Relaxed structures from a DFT study of interstitial Cr in YAl3N4 (Cm)

They can include metastable forms and reference structures, such as a clean host or a free molecule. Learned potentials proposed many of the starting structures, and made any amorphous part.

A periodic cell (Al27CrN36Y9, charge +4, atomic moments summing to 1.8 μB), relaxed in r2SCAN:
73
Lattice="0 -9.8123 0 9.1326 0 5.0285 -8.6343 -4.9061 5.0669" pbc="T T T"
Y 0.073 -3.275 0.061
N -0.469 -8.189 1.146
N 0.094 -4.95 1.368
N 0.093 -1.606 1.37
Al 1.168 -8.19 2.068
Al 1.786 -4.922 2.111
Al 1.786 -1.638 2.111
Al -1.352 -11.42 2.516
Al -1.35 -4.947 2.515
Al -1.543 -8.184 2.681
N 4.505 -8.188 2.85
N -1.183 -3.278 3.418
N 4.828 -4.918 3.524
N 4.828 -1.647 3.525
N -1.28 -9.83 3.56
N -1.279 -6.537 3.558
N 1.301 -11.417 3.948
N 1.143 -8.185 3.902
N 1.301 -4.951 3.948
N -4.733 -9.838 3.974
N -4.732 -6.528 3.974
N 7.28 -3.279 4.035
N 7.043 -9.77 4.081
N 7.051 -6.601 4.072
N -4.721 -13.089 4.348
Al -5.67 -11.4 4.329
Al -5.671 -4.968 4.332
Al 0.455 -3.279 4.375
Al 0.352 -9.824 4.521
Al -5.565 -8.184 4.489
Al 0.353 -6.547 4.518
Al 6.358 -4.815 4.671
Al 6.357 -1.743 4.674
Y 3.228 -8.183 4.772
Y -2.817 -9.847 5.138
Al 6.887 -8.184 5.148
Y -2.816 -6.529 5.137
Y 3.233 -4.893 5.054
Y -2.537 -3.285 5.096
Y 3.232 -1.662 5.055
N 3.362 -6.634 6.25
N -6.318 -14.54 6.283
N -6.318 -11.639 6.284
N 3.361 -9.732 6.251
Cr -5.128 -13.089 6.385
N -2.283 -11.462 6.41
N -2.552 -8.188 6.443
N -2.279 -4.919 6.412
N 0.254 -3.28 6.386
N 0.174 -9.765 6.504
N 0.178 -6.609 6.501
N 3.484 -3.279 6.479
N 6.024 -11.446 6.615
N -5.835 -8.186 6.565
N 6.026 -4.922 6.612
N 5.92 -8.183 6.739
Al -0.559 -11.449 6.991
Al -0.553 -4.927 6.982
Al 5.165 -3.278 7.135
Al 4.977 -9.808 7.163
Al -0.84 -8.186 7.169
Al 4.977 -6.557 7.163
Al 1.904 -9.735 7.397
Al 1.907 -6.637 7.396
Al 1.907 -3.279 7.403
Al -4.002 -8.187 7.579
Al -3.127 -11.449 7.986
Al -3.126 -4.926 7.986
N 1.918 -11.434 8.299
N 1.919 -4.936 8.299
N 1.992 -8.186 8.477
Y 0.526 -11.365 10
Y 0.523 -5.013 9.996

A periodic cell (Al27CrN36Y9, charge +2, atomic moments summing to 1.7 μB), relaxed in r2SCAN:
73
Lattice="0 -9.8123 0 9.1326 0 5.0285 -8.6343 -4.9061 5.0669" pbc="T T T"
Y 0.003 -9.784 0.015
Y 0.001 -3.333 0.013
N 0.147 -1.652 1.32
N 0.201 -8.136 1.422
N 0.201 -4.977 1.422
Al 2.027 -8.36 2.051
Al 2.028 -4.751 2.051
Al 1.851 -1.649 2.069
Al -1.412 -8.262 2.437
Al -1.412 -4.851 2.437
Al -1.346 -1.65 2.434
Cr 0.627 -6.556 2.547
N -1.223 -9.839 3.429
N 4.678 -8.212 3.402
N -1.135 -6.556 3.427
N 4.679 -4.899 3.401
N -1.222 -3.274 3.43
N 4.732 -1.65 3.455
N 1.271 -8.133 3.949
N -4.629 -6.555 3.932
N 1.27 -4.978 3.949
N 1.284 -1.65 3.936
N -4.646 -9.829 3.974
N -4.647 -3.28 3.975
Al -5.542 -11.461 4.444
Al 6.299 -8.198 4.439
Al 6.301 -4.912 4.438
Al 0.38 -9.834 4.463
Al -5.51 -8.181 4.453
Al -5.51 -4.93 4.452
Al 0.379 -3.277 4.465
Al 6.329 -1.649 4.489
Al 0.444 -6.556 4.797
Y 3.219 -8.199 5.048
Y -2.705 -6.558 5.014
Y 3.219 -4.911 5.046
Y 3.211 -1.651 5.043
Y -2.719 -9.814 5.057
Y -2.719 -3.298 5.057
N -2.592 -11.463 6.383
N 3.348 -9.824 6.388
N -2.545 -8.162 6.383
N 3.332 -6.555 6.379
N -2.546 -4.951 6.383
N 3.349 -3.289 6.388
N 0.092 -9.819 6.499
N 6.018 -8.192 6.49
N -5.76 -8.123 6.495
N -5.759 -4.988 6.495
N 6.017 -4.919 6.49
N 0.092 -3.292 6.501
N 6.019 -1.649 6.508
N -5.886 -11.461 6.578
N 0.108 -6.555 6.632
Al -0.882 -11.461 7.112
Al 5.044 -9.84 7.132
Al 5.044 -6.555 7.105
Al 5.044 -3.269 7.132
Al -0.872 -8.203 7.176
Al -0.873 -4.908 7.176
Al -4.031 -11.461 7.53
Al 1.865 -9.82 7.489
Al -3.995 -8.149 7.514
Al -3.996 -4.962 7.515
Al 1.866 -3.291 7.488
Al 1.901 -6.556 7.556
N 1.987 -11.462 8.456
N 1.992 -8.197 8.504
N 1.993 -4.914 8.503
N -1.487 -11.46 8.979
N -1.429 -8.199 9.028
N -1.43 -4.909 9.029
Y 0.456 -11.46 9.986

A periodic cell (Al27CrN36Y9, charge +2, atomic moments summing to 3.2 μB), relaxed in r2SCAN:
73
Lattice="0 -9.8123 0 9.1326 0 5.0285 -8.6343 -4.9061 5.0669" pbc="T T T"
Y 0.005 -9.772 0.056
Y 0.005 -3.342 0.056
N 0.159 -1.651 1.325
N 0.198 -8.073 1.414
N 0.197 -5.042 1.413
Al 2.093 -8.241 1.966
Al 2.092 -4.87 1.967
Al 1.864 -1.649 2.078
Al -1.35 -1.651 2.431
Al -1.453 -8.232 2.451
Al -1.453 -4.881 2.452
Cr 0.545 -6.557 2.647
N -1.215 -9.831 3.402
N 4.685 -8.188 3.406
N 4.685 -4.926 3.406
N -1.215 -3.283 3.402
N 4.733 -1.651 3.441
N -1.295 -6.557 3.524
N -4.62 -9.808 3.928
N -4.69 -6.553 3.929
N -4.62 -3.299 3.928
N 1.282 -1.648 3.936
N 7.21 -9.802 3.993
N 1.212 -8.079 3.98
N 1.211 -5.027 3.981
N 7.211 -3.306 3.993
Al -5.477 -11.46 4.405
Al -5.523 -8.198 4.437
Al -5.523 -4.91 4.437
Al 0.38 -9.82 4.451
Al 6.296 -8.186 4.452
Al 6.297 -4.923 4.451
Al 0.38 -3.289 4.451
Al 6.332 -1.649 4.49
Al 0.348 -6.552 4.919
Y -2.704 -9.817 5.041
Y 3.188 -8.177 5.022
Y 3.19 -4.936 5.023
Y -2.704 -3.298 5.04
Y 3.215 -1.648 5.035
Y -2.816 -6.556 5.098
N -5.66 -11.462 6.415
N -2.519 -11.464 6.357
N 3.352 -9.807 6.362
N -2.538 -8.197 6.415
N 3.309 -6.557 6.391
N -2.538 -4.916 6.415
N 3.352 -3.305 6.361
N 0.116 -9.815 6.498
N 6.006 -8.178 6.479
N -5.763 -8.149 6.496
N -5.763 -4.962 6.495
N 6.006 -4.931 6.479
N 0.116 -3.295 6.5
N 6.02 -1.648 6.493
N 0.087 -6.554 6.735
Al -0.84 -11.461 7.088
Al 5.05 -9.827 7.104
Al 5.026 -6.555 7.116
Al 5.051 -3.282 7.104
Al -0.871 -8.223 7.21
Al -0.871 -4.886 7.211
Al -3.962 -11.463 7.489
Al 1.879 -9.816 7.473
Al -3.997 -8.179 7.533
Al -3.997 -4.935 7.533
Al 1.879 -3.297 7.472
Al 1.899 -6.556 7.593
N 2.029 -11.463 8.433
N 1.969 -8.218 8.522
N 1.97 -4.894 8.522
N -1.471 -11.46 8.967
Y 0.474 -11.464 9.934

A periodic cell (Al27CrN36Y9, atomic moments summing to 3.2 μB), relaxed in r2SCAN:
73
Lattice="0 -9.8123 0 9.1326 0 5.0285 -8.6343 -4.9061 5.0669" pbc="T T T"
Y 0.065 -6.548 0.094
N -0.076 -8.287 1.342
N -0.076 -4.807 1.34
N 0.088 -1.64 1.433
Al 1.637 -8.249 2.051
Al 1.624 -4.825 2.061
Al 1.799 -1.634 2.148
Cr 3.603 -6.435 2.35
Al -1.398 -11.45 2.547
Al -1.449 -8.213 2.537
Al -1.449 -4.877 2.539
N 4.898 -8.123 3.428
N 4.889 -4.995 3.438
N -1.259 -6.546 3.453
N 4.682 -1.646 3.456
N -1.348 -9.816 3.564
N -1.359 -3.271 3.565
N -4.752 -13.077 3.932
N -4.752 -9.826 3.936
N 1.205 -8.186 3.928
N 1.185 -4.892 3.938
N 1.204 -11.448 4.007
N -4.648 -6.543 3.986
N 7.197 -3.251 3.975
N 7.205 -0.042 3.975
N 7.195 -6.552 4.114
Al -5.654 -11.452 4.401
Al 0.319 -9.792 4.513
Al -5.543 -8.168 4.495
Al 0.349 -6.544 4.467
Al -5.541 -4.92 4.494
Al 0.309 -3.289 4.518
Al 6.293 -1.644 4.504
Al 6.394 -8.281 4.679
Al 6.39 -4.828 4.678
Y 3.214 -8.154 4.913
Y 3.194 -4.923 4.933
Y 3.153 -11.446 5.066
Y -2.718 -6.552 5.074
Y -2.87 -12.983 5.208
Y -2.861 -9.927 5.203
N -6.465 -11.471 6.165
N 3.397 -9.751 6.315
N 3.314 -6.544 6.319
N 3.399 -3.323 6.318
N -1.87 -11.457 6.378
N -2.571 -8.211 6.413
N -2.565 -4.893 6.409
N 0.287 -9.675 6.501
N 0.07 -6.549 6.519
N 0.292 -3.417 6.505
N 6.001 -1.637 6.53
N -5.867 -8.174 6.563
N 5.969 -8.189 6.578
N -5.858 -4.902 6.57
N 5.971 -4.902 6.577
Al -0.209 -11.453 7.095
Al -0.849 -8.193 7.139
Al 4.995 -6.545 7.144
Al -0.844 -4.904 7.138
Al 5.038 -9.814 7.152
Al 5.042 -3.273 7.153
Al 1.959 -9.701 7.46
Al -4.033 -8.2 7.539
Al 1.856 -6.548 7.461
Al -4.025 -4.902 7.54
Al 1.963 -3.386 7.465
Al -2.758 -11.471 7.91
N 1.794 -11.449 8.263
N 2.01 -8.136 8.498
N 2.014 -4.957 8.496
Y 0.491 -8.114 10.086
Y 0.498 -4.977 10.088

A periodic cell (Al27CrN36Y9, charge -2), relaxed in r2SCAN:
73
Lattice="0 -9.8123 0 9.1326 0 5.0285 -8.6343 -4.9061 5.0669" pbc="T T T"
N 0.012 -8.302 1.438
N 0.226 -4.996 1.396
N 0.221 -1.682 1.388
N 2.837 -6.7 2.228
N 2.813 -3.331 2.321
Al 1.573 -8.434 2.416
Al 1.795 -4.946 2.373
Al 1.77 -1.707 2.421
Al -1.315 -4.932 2.484
Al -1.308 -1.643 2.506
N 2.814 -9.892 2.584
Al -1.426 -8.206 2.552
Al 4.701 -3.296 2.65
Al 4.73 -9.812 2.667
Al -5.429 -8.025 3.368
N -1.291 -3.306 3.443
N -1.365 -6.543 3.504
N 4.993 -4.963 3.546
N -1.403 -9.855 3.554
N -4.604 -9.633 3.565
N 5.061 -8.19 3.597
N 5.006 -1.667 3.556
N -4.607 -6.41 3.669
N -4.609 -3.15 3.699
Al -5.521 -11.252 3.826
Al -5.55 -4.767 3.968
N 1.031 -11.48 4.185
N 0.992 -8.207 4.175
N 1.115 -4.969 4.155
Al 6.58 -4.925 4.506
Al 6.562 -1.638 4.516
Al 0.178 -9.85 4.623
Al 6.624 -8.167 4.561
Al 0.207 -6.561 4.58
Al 0.257 -3.319 4.574
Y 3.186 -8.137 4.719
Y 3.201 -1.565 4.81
Y 3.244 -4.892 4.874
Y -2.781 -13.032 5.127
Y -8.21 -11.566 5.118
Y -2.996 -9.868 5.128
Y -8.375 -8.246 5.075
Y -2.896 -6.52 5.102
Y -8.31 -4.943 5.059
Cr -5.462 -12.55 5.778
N 3.389 -9.716 6.162
N 3.401 -6.582 6.238
N 3.435 -3.232 6.183
N -2.622 -8.198 6.406
N -2.573 -4.903 6.443
N 6.149 -4.852 6.424
N 6.154 -1.601 6.437
N -2.388 -11.423 6.471
N 0.016 -9.76 6.535
N 6.115 -8.121 6.46
N -0.036 -6.541 6.51
N 0.029 -3.295 6.504
Al 5.177 -9.77 6.828
Al 5.187 -6.439 6.882
Al 5.161 -3.215 6.932
Al -0.72 -11.432 7.219
Al 1.788 -9.74 7.192
Al -0.902 -8.175 7.155
Al 1.755 -6.48 7.203
Al -0.856 -4.894 7.184
Al 1.835 -3.232 7.199
Al -3.744 -11.512 7.695
N 1.913 -11.369 8.068
N 1.936 -4.867 8.109
N 1.916 -8.103 8.196
N -1.108 -11.445 9.114
N -1.192 -8.184 9.065
N -1.17 -4.917 9.08

A periodic cell (Al27CrN36Y9, charge -4), relaxed in r2SCAN:
73
Lattice="0 -9.8123 0 9.1326 0 5.0285 -8.6343 -4.9061 5.0669" pbc="T T T"
N -0.026 -8.391 1.428
N 0.056 -5.016 1.438
N -0.081 -1.886 1.426
N 2.818 -3.351 1.56
Cr 3.426 -7.273 1.893
Al 1.674 -1.832 2.069
Al 1.832 -5.058 2.163
Al 1.634 -8.723 2.291
Al -1.504 -1.733 2.547
Al -1.408 -8.264 2.614
Al -1.389 -4.933 2.564
N 4.8 -1.5 3.392
N -1.315 -6.583 3.524
N -1.44 -9.933 3.597
N 5.025 -7.971 3.638
N 5.059 -4.672 3.578
N -1.38 -3.335 3.575
N -4.72 -9.763 3.77
N -4.715 -3.311 3.804
N -4.635 -6.534 3.906
N 1.137 -4.92 4.036
N 1.159 -1.681 3.978
N 0.937 -8.324 4.097
N 7.364 -6.436 4.055
Al -5.553 -11.439 4.162
Al -5.514 -8.145 4.389
Al -5.621 -4.937 4.41
Al 0.3 -6.589 4.521
Al 0.277 -3.313 4.547
Al 6.39 -1.56 4.473
Al 0.192 -9.913 4.632
Y 3.103 -8.105 4.737
Al 6.527 -8.146 4.664
Al 6.533 -4.762 4.661
Y 3.249 -4.973 4.792
Y 3.192 -1.587 4.903
Y -8.519 -8.337 5.085
Y -2.777 -6.445 5.131
Y -8.499 -5.121 5.129
Y -8.366 -11.607 5.205
Y -2.987 -9.886 5.211
Y -2.891 -12.972 5.284
N -6.177 -11.208 5.891
N -6.386 -5.298 6.118
N 3.381 -9.726 6.197
N 3.377 -3.295 6.176
N 3.368 -6.532 6.267
N -2.529 -8.151 6.382
N -2.052 -11.341 6.451
N 0.109 -6.538 6.535
N 6.058 -4.9 6.546
N -2.413 -4.846 6.476
N 0.21 -3.296 6.524
N 5.964 -1.63 6.469
N 0.222 -9.726 6.597
N 6.069 -8.162 6.576
Al 5.044 -9.756 7.017
Al 5.022 -3.303 7.043
Al -0.813 -8.155 7.15
Al 5.046 -6.548 7.078
Al -0.742 -4.864 7.201
Al -0.45 -11.41 7.262
Al 1.94 -3.316 7.34
Al 1.97 -9.72 7.39
Al 1.894 -6.521 7.389
Al -3.931 -14.402 7.582
Al -3.957 -8.083 7.568
Al -3.178 -11.261 7.894
N 1.906 -11.436 8.226
N 1.954 -4.895 8.337
N 2.035 -8.116 8.433
N -1.318 -14.67 9.081
N -1.27 -8.051 9.05

A periodic cell (Al27CrN36Y9, charge +6), relaxed in r2SCAN:
73
Lattice="0 -9.8123 0 9.1326 0 5.0285 -8.6343 -4.9061 5.0669" pbc="T T T"
Y 0.116 -3.27 0.142
N -0.619 -8.497 0.992
N 2.411 -9.599 1.349
N 0.114 -4.973 1.356
N 0.231 -1.422 1.423
Al 1.804 -4.903 2.113
Al 0.465 -9.474 2.159
Cr 2.693 -8.098 2.194
Al 1.962 -1.773 2.156
Al -1.618 -8.093 2.539
Al -1.343 -4.902 2.507
Al -1.358 -1.651 2.491
N 4.346 -8.114 2.853
N -0.98 -9.705 3.449
N 4.706 -1.656 3.433
N -1.189 -6.567 3.469
N 4.902 -4.879 3.532
N -1.211 -3.241 3.465
N 1.509 -8.224 3.624
N 1.322 -11.398 3.947
N 1.29 -4.897 3.927
N -4.703 -13.063 3.966
N -4.621 -9.81 4.036
N 6.771 -9.739 4.027
N 7.14 -6.586 4.018
N -4.714 -6.465 4.032
N 7.329 -3.146 4.057
Al -5.553 -11.431 4.316
Al 0.449 -6.52 4.401
Al -5.633 -4.843 4.364
Al 0.42 -3.241 4.429
Al -5.516 -8.158 4.496
Al 6.22 -1.714 4.628
Al 0.498 -9.868 4.701
Al 6.433 -4.791 4.67
Y 3.247 -4.875 4.988
Y -2.784 -13.026 5.077
Y 3.227 -11.419 5.074
Y -2.615 -9.805 5.076
Y 3.648 -8.163 5.073
Al 6.863 -8.191 5.058
Y -2.751 -6.533 5.078
Y -8.445 -11.578 5.153
N -6.145 -11.56 6.342
N 3.365 -6.522 6.327
N -2.362 -4.874 6.326
N -2.274 -11.425 6.39
N 3.338 -9.75 6.395
N -2.518 -8.178 6.426
N 0.196 -6.564 6.439
N 3.436 -3.266 6.359
N 0.272 -3.231 6.417
N 6.032 -11.414 6.607
N 0.182 -9.737 6.553
N -5.814 -8.232 6.551
N 6.056 -4.879 6.601
N 5.822 -8.118 6.663
Al -0.609 -4.859 6.729
Al -0.593 -11.454 7.13
Al 4.994 -9.83 7.223
Al -0.825 -8.125 7.191
Al 4.984 -6.421 7.219
Al 5.08 -3.268 7.168
Al 1.925 -6.571 7.426
Al 1.948 -3.248 7.431
Al 1.885 -9.721 7.519
Al -3.979 -8.215 7.542
Al -3.151 -11.396 7.936
Al -3.274 -4.92 7.87
N 1.934 -11.409 8.394
N 1.935 -4.877 8.376
N 1.988 -8.121 8.533
Y 0.241 -5.261 9.629

A periodic cell (Al27CrN36Y9, charge -3, atomic moments summing to 1 μB), relaxed in r2SCAN:
73
Lattice="0 -9.8123 0 9.1326 0 5.0285 -8.6343 -4.9061 5.0669" pbc="T T T"
Y 0.142 -9.696 0.142
Y 0.085 -3.37 0.141
N 0.167 -1.637 1.399
Al 2.219 -8.021 1.479
N 0.321 -5.037 1.527
N 0.094 -8.102 1.628
Al 2.391 -5.182 1.751
Al 1.881 -1.654 2.147
Al -1.369 -11.439 2.506
Al -1.436 -8.217 2.616
Al -1.297 -4.914 2.573
Cr 0.833 -6.598 2.862
N 4.853 -8.171 3.449
N 4.841 -4.9 3.489
N -1.272 -3.25 3.496
N 4.805 -1.64 3.478
N -1.359 -9.881 3.566
N -1.312 -6.541 3.603
N -4.679 -9.724 3.745
N -4.554 -3.333 3.771
N -4.72 -6.497 3.856
N 1.246 -11.46 4.036
N 7.284 -9.778 4.085
N 7.306 -6.549 4.058
N 7.269 -3.298 4.078
Al -5.456 -11.523 4.264
Al -5.518 -8.152 4.354
N 0.834 -8.083 4.443
N 0.86 -5.029 4.432
Al -5.576 -4.809 4.399
Al 6.41 -1.626 4.539
Al 0.237 -9.807 4.648
Al 6.387 -8.158 4.572
Al 6.399 -4.932 4.573
Al 0.29 -3.289 4.627
Y 2.997 -8.113 4.714
Y 3.02 -4.975 4.822
Y 3.231 -1.64 5.044
Y -2.798 -13.008 5.131
Y -8.43 -11.508 5.062
Al 0.081 -6.552 5.068
Y -2.91 -6.52 5.11
Y -2.946 -9.88 5.168
N -4.859 -11.211 6.031
N 3.342 -9.682 6.194
N 3.295 -6.577 6.249
N 3.386 -3.381 6.255
N -2.514 -8.176 6.418
N -2.492 -4.885 6.425
N -2.256 -11.447 6.462
N -5.69 -8.187 6.48
N 6.042 -8.144 6.533
N 6.107 -4.944 6.521
N 6.018 -1.627 6.476
N 0.156 -13.078 6.644
N -5.662 -5.013 6.554
N 0.142 -9.805 6.658
N 0.001 -6.551 6.909
Al 5.03 -9.728 7.008
Al 5 -6.538 7.042
Al 5.1 -3.341 7.012
Al -0.669 -11.442 7.267
Al -0.862 -8.23 7.282
Al -0.835 -4.856 7.298
Al 1.934 -9.746 7.424
Al 1.937 -3.315 7.446
Al 1.879 -6.559 7.51
Al -3.732 -11.433 7.563
Al -3.938 -8.179 7.582
Al -3.942 -4.908 7.575
N 2.061 -11.409 8.279
N 1.974 -4.939 8.431
N 1.969 -8.176 8.515

A periodic cell (Al27CrN36Y9, charge -3, atomic moments summing to 2.6 μB), relaxed in r2SCAN:
73
Lattice="0 -9.8123 0 9.1326 0 5.0285 -8.6343 -4.9061 5.0669" pbc="T T T"
Y 0.209 -6.66 0.142
N 0.006 -8.374 1.417
N -0.027 -4.949 1.414
N -0.045 -1.824 1.421
N 2.802 -3.335 1.542
Cr 3.545 -7.048 2.062
Al 1.736 -4.972 2.126
Al 1.709 -1.783 2.071
Al 1.703 -8.697 2.232
Al -1.4 -8.249 2.584
Al -1.439 -4.915 2.566
Al -1.472 -1.71 2.555
Al 4.637 -9.673 2.698
N 5.027 -7.952 3.53
N -1.318 -6.573 3.503
N 5.055 -4.789 3.51
N 4.835 -1.651 3.462
N -1.406 -9.895 3.572
N -1.406 -3.322 3.604
N -4.726 -9.784 3.811
N -4.754 -3.301 3.847
N -4.623 -6.554 3.9
N 7.28 -9.795 4.017
N 1.009 -8.27 4.043
N 1.135 -4.908 3.999
N 1.142 -1.682 3.975
Al -5.609 -11.427 4.242
Al -5.516 -8.156 4.403
Al -5.618 -4.969 4.358
Al 0.301 -6.569 4.495
Al 0.271 -3.311 4.548
Al 6.396 -1.617 4.524
Al 0.23 -9.873 4.587
Al 6.493 -8.183 4.658
Al 6.508 -4.759 4.68
Y 3.131 -8.142 4.751
Y 3.248 -4.971 4.794
Y 3.169 -11.38 4.908
Y -8.524 -8.284 5.074
Y -2.774 -6.459 5.125
Y -8.499 -5.083 5.105
Y -2.934 -9.896 5.193
Y -2.921 -12.959 5.255
N -6.307 -11.235 5.956
N -6.276 -5.229 6.123
N 3.399 -9.724 6.235
N 3.375 -3.298 6.186
N 3.348 -6.538 6.259
N -1.922 -11.381 6.387
N -2.534 -8.166 6.375
N 0.048 -6.524 6.514
N 6.018 -4.895 6.55
N -2.594 -4.834 6.508
N 0.214 -3.355 6.516
N 5.984 -1.641 6.508
N 0.26 -9.691 6.554
N 6.056 -8.169 6.552
Al 5.05 -9.777 7.051
Al -0.822 -8.164 7.14
Al 5.023 -6.559 7.072
Al 5.001 -3.287 7.07
Al -0.311 -11.421 7.213
Al -0.841 -4.864 7.191
Al 1.939 -3.351 7.34
Al 1.979 -9.705 7.398
Al 1.863 -6.526 7.368
Al -3.948 -8.153 7.567
Al -2.858 -11.294 7.923
N 1.843 -11.443 8.216
N 1.958 -4.924 8.333
N 2.034 -8.109 8.431
N -1.297 -11.36 9.098
N -1.283 -8.092 9.052

A periodic cell (Al27CrN36Y9, charge -3, atomic moments summing to 3.7 μB), relaxed in r2SCAN:
73
Lattice="0 -9.8123 0 9.1326 0 5.0285 -8.6343 -4.9061 5.0669" pbc="T T T"
Y 0.193 -6.611 0.121
N -0.016 -8.314 1.405
N -0.075 -4.885 1.377
N -0.034 -1.768 1.415
Cr 3.642 -7.005 2.08
Al 1.675 -4.924 2.085
Al 1.718 -1.726 2.072
Al 1.699 -8.542 2.208
Al -1.467 -1.702 2.543
Al -1.406 -8.235 2.584
Al -1.46 -4.904 2.555
Al 4.655 -9.684 2.714
N 5.038 -7.953 3.531
N -1.327 -6.552 3.505
N 5.044 -4.809 3.515
N 4.842 -1.667 3.458
N -1.402 -9.89 3.56
N -1.382 -3.311 3.582
N -4.738 -9.792 3.828
N -4.756 -3.342 3.832
N -4.633 -6.567 3.906
N 7.283 -9.8 4.019
N 0.99 -8.264 4.037
N 1.161 -4.927 3.956
N 1.153 -1.679 3.97
N 7.33 -6.457 4.051
Al -5.557 -11.458 4.352
Al -5.522 -8.169 4.404
Al -5.619 -4.977 4.357
Al 0.294 -6.573 4.49
Al 0.29 -3.316 4.524
Al 6.399 -1.62 4.525
Al 0.237 -9.873 4.572
Al 6.493 -8.195 4.677
Al 6.509 -4.753 4.697
Y 3.119 -8.163 4.753
Y 3.248 -4.98 4.803
Y 3.179 -1.588 4.904
Y -8.533 -8.219 5.055
Y -2.783 -6.482 5.133
Y -8.49 -5.028 5.112
Y -2.911 -12.986 5.229
Y -2.924 -9.924 5.172
N -6.37 -11.25 6.047
N -6.261 -5.158 6.143
N 3.4 -9.753 6.238
N 3.372 -3.322 6.18
N 3.342 -6.553 6.253
N -1.941 -11.405 6.398
N -2.535 -8.194 6.373
N 0.265 -9.712 6.549
N 0.047 -6.533 6.506
N -2.596 -4.85 6.512
N 0.224 -3.374 6.494
N 5.983 -1.653 6.506
N -5.845 -8.223 6.602
N 6.044 -8.179 6.565
N 6.001 -4.904 6.551
Al 5.041 -9.793 7.064
Al -0.821 -8.182 7.13
Al 5.013 -6.569 7.079
Al 4.992 -3.299 7.071
Al -0.301 -11.441 7.182
Al -0.84 -4.877 7.185
Al 1.993 -9.74 7.414
Al 1.859 -6.545 7.365
Al 1.95 -3.362 7.352
Al -3.944 -8.167 7.564
Al -2.803 -11.299 7.965
N 1.85 -11.473 8.234
N 1.953 -4.948 8.33
N 2.034 -8.13 8.421
N -1.296 -8.099 9.043

A periodic cell (Al27CrN36Y9, charge -1, atomic moments summing to 2.5 μB), relaxed in r2SCAN:
73
Lattice="0 -9.8123 0 9.1326 0 5.0285 -8.6343 -4.9061 5.0669" pbc="T T T"
Y 0.107 -6.519 0.094
N -0.027 -8.223 1.377
N -0.051 -4.794 1.366
N 0.078 -1.615 1.455
Al 1.725 -8.138 2.092
Cr 3.585 -6.016 2.156
Al 1.598 -4.712 2.185
Al 1.796 -1.585 2.161
Al -1.423 -11.435 2.544
Al -1.412 -8.202 2.562
Al -1.437 -4.868 2.555
N -1.275 -6.534 3.476
N 4.921 -4.99 3.454
N 4.718 -1.704 3.455
N -1.342 -9.819 3.57
N 5.013 -8.347 3.559
N -1.382 -3.242 3.573
N -4.728 -9.821 3.921
N -4.728 -3.264 3.891
N 1.21 -11.44 4.029
N 1.155 -8.191 3.962
N -4.652 -6.54 3.956
N 1.065 -4.844 4.025
N 7.213 -6.599 4.056
Al -5.666 -11.455 4.298
Al 0.314 -9.797 4.534
Al -5.554 -8.165 4.48
Al 0.325 -6.54 4.502
Al -5.532 -4.911 4.462
Al 6.332 -1.681 4.505
Al 6.404 -4.86 4.638
Al 0.266 -3.246 4.576
Al 6.473 -8.362 4.72
Y 3.22 -8.123 4.823
Y 3.148 -4.939 4.848
Y 3.184 -11.441 5.058
Y -8.61 -8.093 5.077
Y -2.742 -6.576 5.073
Y -8.541 -4.929 5.107
Y -2.889 -13.041 5.196
Y -2.851 -9.935 5.197
N -6.372 -11.525 6.051
N 3.375 -9.726 6.296
N 3.332 -6.543 6.29
N 3.379 -3.342 6.285
N -2.047 -11.512 6.418
N -2.559 -8.221 6.409
N -2.541 -4.937 6.417
N 0.202 -9.73 6.526
N -5.902 -8.079 6.521
N 0.085 -6.568 6.534
N 5.986 -1.64 6.511
N -5.839 -14.688 6.586
N 6.016 -8.196 6.601
N 6.003 -4.913 6.56
N 0.217 -3.385 6.553
Al 5.023 -9.794 7.129
Al 5.007 -6.546 7.111
Al 5.033 -3.294 7.105
Al -0.389 -11.467 7.173
Al -0.849 -8.202 7.154
Al -0.827 -4.939 7.169
Al 1.918 -9.717 7.419
Al 1.882 -6.556 7.439
Al 1.933 -3.371 7.429
Al -4.035 -8.233 7.526
Al -3.99 -4.961 7.568
Al -2.939 -11.618 7.982
N 1.819 -11.449 8.246
N 2.002 -8.151 8.475
N 2.024 -4.951 8.467
N -1.397 -8.191 9.049
N -1.317 -5.028 9.077
